Relaxed point defects in Sr3Sb2O6 (R-3)

Each is one defect in a periodic cell, named by the atoms that it adds and removes. Nearby atoms may have rearranged, and its site needn't be the most stable one. Unless it was free, the lattice is the bulk crystal's, which may come from another functional.

Ag in place of one Sr atom (AgO36Sb12Sr17, charge +1), loosely relaxed in r2SCAN:
66
Lattice="-2.9516 -8.5206 6.3799 -8.8548 1.7041 6.3799 -8.8548 -1.7041 -6.3799" pbc="T T T"
O -10.571 -2.265 -4.681
O -12.364 -1.742 -1.856
O -10.075 -3.754 -1.754
O -6.424 -1.716 -1.783
Ag -8.805 -1.728 -1.605
Sb -11.823 -3.395 -0.982
Sb -5.957 -3.445 -0.985
Sr -14.704 -5.178 0
Sr -8.97 -5.216 0.01
Sr -11.807 -0.039 -0.004
Sr -5.811 -0.043 0.023
Sr -11.792 -10.057 0.077
Sb -14.662 -1.754 0.885
Sb -2.978 -1.78 0.907
Sb -8.824 -1.672 1.082
O -11.109 -8.189 1.54
O -16.291 -1.111 1.676
O -7.679 -6.534 1.784
O -4.742 -5.504 1.808
O -14.285 -3.435 1.802
O -8.232 -3.372 1.785
O -2.419 -3.441 1.769
O -4.661 -1.327 1.81
O -13.396 -0.562 1.795
O -7.637 -0.318 1.797
O -13.606 -6.519 1.857
O -10.765 -5.274 1.87
O -10.533 -1.285 1.88
Sb -11.824 -6.736 2.512
Sr -14.737 -8.768 2.635
Sr -8.93 -8.817 2.618
Sr -5.806 -3.413 2.729
Sr -11.916 -3.193 2.681
Sr -17.742 -2.845 2.657
Sr -15.082 -5.112 3.566
Sr -2.817 -5.138 3.599
Sr -8.768 -5.008 3.606
Sr -11.805 0.038 3.706
Sr -5.916 0.014 3.675
O -12.742 -8.027 4.103
O -10.303 -7.049 4.103
O -12.379 -5.397 4.237
O -7.115 -8.113 4.51
O -15.929 -7.272 4.514
O -4.16 -7.106 4.533
O -6.462 -5.118 4.531
O -16.018 -3.006 4.549
O -7.128 -2.071 4.542
O -18.206 -5.21 4.592
O -4.047 -3.103 4.591
O -10.052 -3.01 4.584
O -13.07 -2.107 4.586
O -9.437 0 4.593
Sb -5.908 -6.802 5.336
Sb -17.654 -6.905 5.379
Sb -11.787 -6.886 5.387
Sb -8.847 -1.68 5.403
Sr -11.819 -3.4 6.378
Sb -8.893 -5.181 7.316
Sb -14.778 -5.117 7.363
O -14.157 -6.815 8.122
O -10.674 -4.89 8.075
O -7.793 -3.77 8.058
O -8.265 -6.814 8.181
Sr -11.836 -6.833 9.18
O -10.033 -6.449 10.915

Ag in place of one Sr atom (AgO36Sb12Sr17, charge +3), loosely relaxed in r2SCAN:
66
Lattice="-2.9516 -8.5206 6.3799 -8.8548 1.7041 6.3799 -8.8548 -1.7041 -6.3799" pbc="T T T"
O -11.996 -2.269 -3.083
Sr -8.775 -1.747 -2.608
O -10.021 -3.867 -1.791
O -6.439 -1.753 -1.763
Sb -11.8 -3.278 -1.354
Sb -5.917 -3.436 -0.956
Sr -8.821 -5.145 0.027
Sr -11.815 -0.002 0.149
Sb -11.855 -6.722 0.945
Sb -8.885 -1.75 1.059
Sb -14.877 -1.668 1.068
O -12.457 -9.279 1.516
O -4.94 -1.685 1.529
Sb -3.012 -1.532 1.474
O -10.702 -5.378 1.717
O -13.528 -6.297 1.783
O -14.27 -3.355 1.834
O -7.76 -0.35 1.811
O -7.659 -6.452 1.891
O -16.494 -5.613 1.865
O -4.714 -5.595 1.868
O -8.304 -3.413 1.879
O -2.449 -3.333 1.907
O -10.627 -1.407 1.862
O -13.632 -0.402 1.875
O -16.562 -1.377 1.955
O -11.402 -8.371 2.105
Sr -14.712 -8.294 2.653
Sr -17.671 -3.499 2.696
Sr -8.755 -8.537 2.779
Sr -5.974 -3.592 2.765
Sr -11.895 -3.398 2.781
Sr -6.027 -0.046 3.517
Sr -2.892 -5.159 3.7
Sr -14.801 -5.118 3.742
Sr -8.941 -5.097 3.713
Sr -11.779 -0.022 3.751
O -10.163 -7.222 4.481
O -4.175 -7.154 4.514
O -7.127 -2.046 4.542
O -9.422 -0.005 4.539
O -13.087 -8.192 4.609
O -16.019 -7.363 4.623
O -18.203 -5.202 4.599
O -12.41 -5.15 4.576
O -15.913 -3.055 4.567
O -10.047 -2.995 4.625
O -7.06 -8.203 4.656
O -6.524 -5.188 4.667
O -4.058 -3.109 4.669
O -12.997 -2.016 4.699
Sb -17.765 -6.926 5.372
Sb -5.872 -6.862 5.424
Sb -11.866 -6.848 5.368
Sb -8.85 -1.646 5.388
Sr -8.93 -8.514 6.346
Sr -11.793 -3.411 6.443
Sr -5.968 -3.348 6.391
Sb -14.801 -5.153 7.425
Sb -8.853 -5.172 7.399
O -8.26 -6.862 8.179
O -10.558 -4.761 8.233
O -14.317 -6.844 8.262
Sr -11.9 -6.8 9.061
O -10.069 -6.481 10.789
Ag -11.571 -6.65 12.441

Ag in place of one Sr atom (AgO36Sb12Sr17, charge -3), loosely relaxed in r2SCAN:
66
Lattice="-2.9516 -8.5206 6.3799 -8.8548 1.7041 6.3799 -8.8548 -1.7041 -6.3799" pbc="T T T"
O -12.167 -1.734 -1.974
O -10.424 -4.419 -1.862
O -5.539 -1.608 -1.838
Ag -8.637 -1.88 -1.578
Sb -6.088 -3.377 -1.139
Sb -11.844 -3.412 -1.04
Sr -8.82 -5.101 -0.072
Sr -11.676 -0.039 0.001
Sb -3.026 -1.868 0.791
Sb -14.557 -1.686 0.767
Sb -11.956 -6.585 0.858
Sb -8.926 -1.648 1.209
O -16.242 -1.078 1.499
O -11.672 -8.366 1.568
O -1.701 -0.685 1.562
O -2.407 -3.473 1.693
O -14.197 -3.333 1.726
O -4.675 -1.401 1.728
O -13.49 -0.37 1.694
O -7.71 -6.549 1.786
O -13.618 -6.268 1.821
O -10.662 -5.442 1.771
O -4.79 -5.482 1.858
O -16.659 -5.338 1.864
O -8.318 -3.383 1.88
O -7.606 -0.349 1.898
O -10.68 -1.381 2.057
Sr -14.132 -8.762 2.645
Sr -9.526 -9.025 2.675
Sr -5.933 -3.382 2.698
Sr -17.702 -2.706 2.657
Sr -11.895 -3.43 2.812
Sr -8.86 -5.245 3.592
Sr -5.711 0.029 3.577
Sr -14.888 -5.227 3.68
Sr -2.73 -4.915 3.664
Sr -12.08 0.085 3.689
O -15.958 -3.176 4.38
O -10.049 -7.259 4.462
O -4.021 -6.959 4.513
O -6.511 -5.026 4.533
O -7.205 -1.922 4.532
O -9.609 0.008 4.535
O -13.016 -8.006 4.618
O -12.299 -5.19 4.578
O -10.02 -3.1 4.62
O -4.388 -2.824 4.587
O -13.154 -2.32 4.624
O -6.864 -7.961 4.812
O -15.988 -7.222 4.761
O -18.297 -5.313 4.835
Sb -11.713 -6.841 5.398
Sb -5.711 -6.571 5.429
Sb -8.947 -1.642 5.356
Sb -17.752 -7.012 5.538
Sr -8.766 -8.476 6.331
Sr -11.879 -3.507 6.392
Sr -6.08 -3.301 6.384
Sb -14.798 -5.118 7.391
Sb -8.822 -5.095 7.46
O -14.153 -6.785 8.178
O -8.064 -6.744 8.209
O -10.585 -4.839 8.263
Sr -11.839 -6.803 9.157
O -9.986 -6.598 10.906
Sr -11.847 -6.792 12.66

Ag in place of one Sr atom (AgO36Sb12Sr17, charge -2, atomic moments summing to 0.5 μB), loosely relaxed in r2SCAN:
66
Lattice="-2.9516 -8.5206 6.3799 -8.8548 1.7041 6.3799 -8.8548 -1.7041 -6.3799" pbc="T T T"
O -12.202 -1.747 -1.955
O -10.368 -4.333 -1.828
O -5.761 -1.669 -1.85
Ag -8.835 -1.726 -1.544
Sb -5.944 -3.429 -1.051
Sb -11.854 -3.417 -1.015
Sr -8.83 -5.134 -0.051
Sr -11.694 -0.044 -0.014
Sb -3.03 -1.859 0.809
Sb -14.588 -1.689 0.824
Sb -11.958 -6.587 0.873
Sb -8.847 -1.719 1.171
O -11.645 -8.359 1.583
O -16.251 -1.045 1.57
O -1.713 -0.674 1.578
O -2.428 -3.474 1.713
O -4.694 -1.401 1.728
O -13.47 -0.384 1.71
O -7.75 -6.632 1.827
O -13.638 -6.281 1.816
O -4.811 -5.509 1.819
O -10.661 -5.44 1.784
O -14.214 -3.336 1.785
O -7.627 -0.345 1.849
O -16.68 -5.292 1.858
O -8.258 -3.43 1.896
O -10.604 -1.391 1.947
Sr -9.449 -8.901 2.624
Sr -14.199 -8.738 2.646
Sr -17.725 -2.731 2.64
Sr -5.883 -3.414 2.726
Sr -11.862 -3.428 2.79
Sr -14.92 -5.159 3.648
Sr -8.839 -5.236 3.618
Sr -5.73 0.027 3.571
Sr -2.722 -4.934 3.687
Sr -12.082 0.083 3.688
O -15.96 -3.019 4.414
O -10.055 -7.235 4.485
O -4.031 -6.971 4.51
O -7.201 -1.928 4.502
O -9.62 0.005 4.514
O -12.948 -8.104 4.614
O -12.366 -5.193 4.552
O -6.5 -5.049 4.56
O -10.019 -3.092 4.598
O -4.342 -2.883 4.589
O -13.053 -2.278 4.645
O -15.953 -7.233 4.678
O -6.89 -8.001 4.774
O -18.232 -5.289 4.774
Sb -8.94 -1.637 5.333
Sb -11.735 -6.823 5.388
Sb -5.725 -6.621 5.426
Sb -17.71 -7.004 5.478
Sr -8.773 -8.461 6.331
Sr -11.827 -3.541 6.415
Sr -6.071 -3.295 6.379
Sb -14.839 -5.156 7.4
Sb -8.82 -5.077 7.463
O -14.166 -6.812 8.178
O -8.072 -6.735 8.2
O -10.581 -4.836 8.274
Sr -11.848 -6.806 9.147
O -9.986 -6.584 10.894
Sr -11.835 -6.787 12.682

Ag in place of one Sr atom (AgO36Sb12Sr17, atomic moments summing to 0.7 μB), loosely relaxed in r2SCAN:
66
Lattice="-2.9516 -8.5206 6.3799 -8.8548 1.7041 6.3799 -8.8548 -1.7041 -6.3799" pbc="T T T"
O -11.472 -2.3 -3.316
Sr -8.775 -1.654 -2.73
O -6.462 -1.743 -1.778
O -9.936 -3.888 -1.679
Sb -11.718 -3.196 -1.535
Sb -5.925 -3.431 -0.946
Sr -14.716 -5.083 0.026
Sr -5.918 -0.009 0.015
Sr -8.811 -5.183 0.07
Sr -11.811 0.02 0.162
Sb -11.773 -6.868 1.041
Sb -14.834 -1.652 1.034
Sb -8.892 -1.748 1.03
Sb -2.948 -1.583 1.271
O -4.7 -5.531 1.839
O -10.648 -5.427 1.778
O -14.225 -3.344 1.822
O -10.66 -1.453 1.827
O -4.853 -1.474 1.763
O -7.768 -0.351 1.812
O -13.476 -6.351 1.859
O -7.615 -6.45 1.934
O -16.454 -5.601 1.875
O -8.291 -3.394 1.883
O -16.568 -1.37 1.889
O -13.625 -0.374 1.895
O -11.197 -8.418 2.042
O -2.374 -3.352 2.019
Sr -14.762 -8.304 2.632
Sr -17.647 -3.495 2.746
Sr -5.926 -3.5 2.742
Sr -8.812 -8.508 2.785
Sr -11.87 -3.447 2.805
Sr -6.107 0.006 3.573
Sr -8.893 -5.086 3.737
Sr -14.789 -5.146 3.752
Sr -2.864 -5.14 3.75
Sr -11.803 -0.032 3.764
O -4.189 -7.102 4.46
O -9.424 -0.076 4.456
O -13.06 -8.169 4.624
O -10.112 -7.16 4.627
O -18.175 -5.213 4.618
O -12.409 -5.134 4.648
O -6.5 -5.101 4.621
O -15.888 -3.079 4.565
O -10.034 -3.025 4.625
O -4.03 -3.009 4.599
O -7.106 -2.047 4.583
O -7.05 -8.174 4.683
O -16.024 -7.392 4.651
O -13.012 -2.037 4.664
Sb -17.772 -6.939 5.445
Sb -11.857 -6.833 5.44
Sb -5.826 -6.84 5.404
Sb -8.852 -1.659 5.404
Ag -8.865 1.649 6.35
Sr -11.77 -3.337 6.475
O -5.247 -7.951 7.043
Sb -14.77 -5.133 7.444
Sb -8.851 -5.131 7.391
O -8.323 -6.827 8.204
O -10.558 -4.725 8.245
O -14.261 -6.83 8.273
Sr -11.869 -6.769 9.163
O -10.083 -6.469 10.896

Ag in place of one Sr atom (AgO36Sb12Sr17, charge +2, atomic moments summing to 0.8 μB), loosely relaxed in r2SCAN:
66
Lattice="-2.9516 -8.5206 6.3799 -8.8548 1.7041 6.3799 -8.8548 -1.7041 -6.3799" pbc="T T T"
O -11.474 -2.199 -3.282
Sr -8.78 -1.676 -2.658
O -10.002 -3.922 -1.697
O -6.453 -1.707 -1.735
Sb -11.748 -3.164 -1.506
Sb -5.919 -3.406 -0.95
Ag -17.422 -0.196 -0.078
Sr -8.799 -5.174 0.066
Sr -14.717 -5.122 0.061
Sr -11.749 0.033 0.159
Sb -11.795 -6.892 1.044
Sb -8.864 -1.781 0.995
Sb -14.83 -1.689 1.021
Sb -2.91 -1.503 1.348
O -4.818 -1.504 1.728
O -10.605 -5.528 1.804
O -14.231 -3.363 1.825
O -10.635 -1.506 1.794
O -13.62 -0.383 1.821
O -7.751 -0.397 1.794
O -11.333 -8.551 1.931
O -13.457 -6.325 1.881
O -16.421 -5.644 1.93
O -8.278 -3.424 1.861
O -2.408 -3.299 1.932
O -16.569 -1.354 1.875
O -7.583 -6.485 1.959
O -4.688 -5.575 1.975
Sr -8.877 -8.559 2.731
Sr -14.851 -8.203 2.706
Sr -17.648 -3.495 2.731
Sr -5.927 -3.506 2.72
Sr -11.866 -3.513 2.762
Sr -6.171 -0.108 3.626
Sr -8.909 -5.067 3.708
Sr -2.87 -5.061 3.75
Sr -11.717 -0.169 3.659
Sr -14.76 -5.07 3.804
O -7.028 -8.334 4.414
O -9.313 -0.045 4.539
O -13.018 -8.158 4.639
O -10.072 -7.162 4.581
O -18.183 -5.185 4.603
O -12.375 -5.14 4.645
O -15.924 -3.014 4.555
O -10.089 -2.996 4.612
O -4.08 -2.954 4.571
O -7.15 -2.189 4.6
O -13.022 -2.044 4.638
O -15.984 -7.275 4.742
O -4.037 -7.159 4.651
O -6.456 -5.205 4.678
Sb -5.869 -6.976 5.049
Sb -17.757 -6.874 5.445
Sb -11.801 -6.833 5.426
Sb -8.857 -1.721 5.436
Sr -8.733 -8.436 6.426
Sr -11.823 -3.349 6.462
O -6.248 -7.283 6.856
Sb -14.731 -5.135 7.469
Sb -8.868 -5.139 7.485
O -14.152 -6.823 8.28
O -10.566 -4.605 8.259
O -8.594 -6.786 8.46
Sr -11.754 -6.755 9.107
O -10.04 -6.463 10.932

Ag in place of one Sr atom (AgO36Sb12Sr17, charge -1), loosely relaxed in r2SCAN:
66
Lattice="-2.9516 -8.5206 6.3799 -8.8548 1.7041 6.3799 -8.8548 -1.7041 -6.3799" pbc="T T T"
O -12.296 -1.71 -1.908
O -10.077 -3.804 -1.79
O -6.404 -1.74 -1.784
Ag -8.825 -1.739 -1.567
Sb -5.915 -3.463 -1.008
Sb -11.815 -3.369 -1.021
Sr -8.839 -5.142 -0.012
Sb -11.896 -6.657 0.902
Sb -3.034 -1.837 0.873
Sb -14.614 -1.7 0.899
Sb -8.83 -1.724 1.141
O -11.448 -8.385 1.623
O -16.324 -1.211 1.641
O -1.777 -0.58 1.61
O -7.715 -6.59 1.846
O -13.605 -6.377 1.803
O -4.772 -5.518 1.824
O -10.646 -5.439 1.792
O -16.625 -5.339 1.82
O -2.427 -3.453 1.789
O -14.177 -3.374 1.799
O -4.722 -1.383 1.755
O -13.512 -0.365 1.793
O -8.25 -3.421 1.89
O -10.583 -1.367 1.888
O -7.653 -0.356 1.863
Sr -14.377 -8.7 2.656
Sr -9.232 -8.734 2.663
Sr -5.869 -3.411 2.737
Sr -17.706 -3.001 2.654
Sr -11.829 -3.426 2.753
Sr -8.832 -5.192 3.649
Sr -14.864 -5.146 3.624
Sr -2.864 -5.078 3.642
Sr -5.798 0.054 3.61
Sr -11.905 0.052 3.651
O -10.061 -7.182 4.514
O -4.122 -7.107 4.521
O -15.955 -3.036 4.503
O -4.148 -2.971 4.532
O -7.137 -1.987 4.538
O -9.513 -0.018 4.523
O -12.934 -8.17 4.57
O -7.033 -8.105 4.641
O -15.96 -7.196 4.59
O -18.268 -5.172 4.634
O -12.401 -5.171 4.552
O -6.462 -5.107 4.556
O -10.021 -3.07 4.573
O -13.039 -2.111 4.552
Sb -17.708 -6.877 5.398
Sb -11.776 -6.828 5.365
Sb -5.837 -6.763 5.392
Sb -8.89 -1.673 5.352
Sr -14.709 -8.524 6.35
Sr -8.833 -8.477 6.36
Sr -2.955 -8.513 6.38
Sr -11.816 -3.484 6.385
Sr -5.969 -3.353 6.367
Sb -14.815 -5.15 7.402
Sb -8.817 -5.086 7.417
O -14.156 -6.815 8.176
O -8.146 -6.754 8.195
O -10.59 -4.823 8.203
Sr -11.821 -6.818 9.124
O -10.011 -6.483 10.899
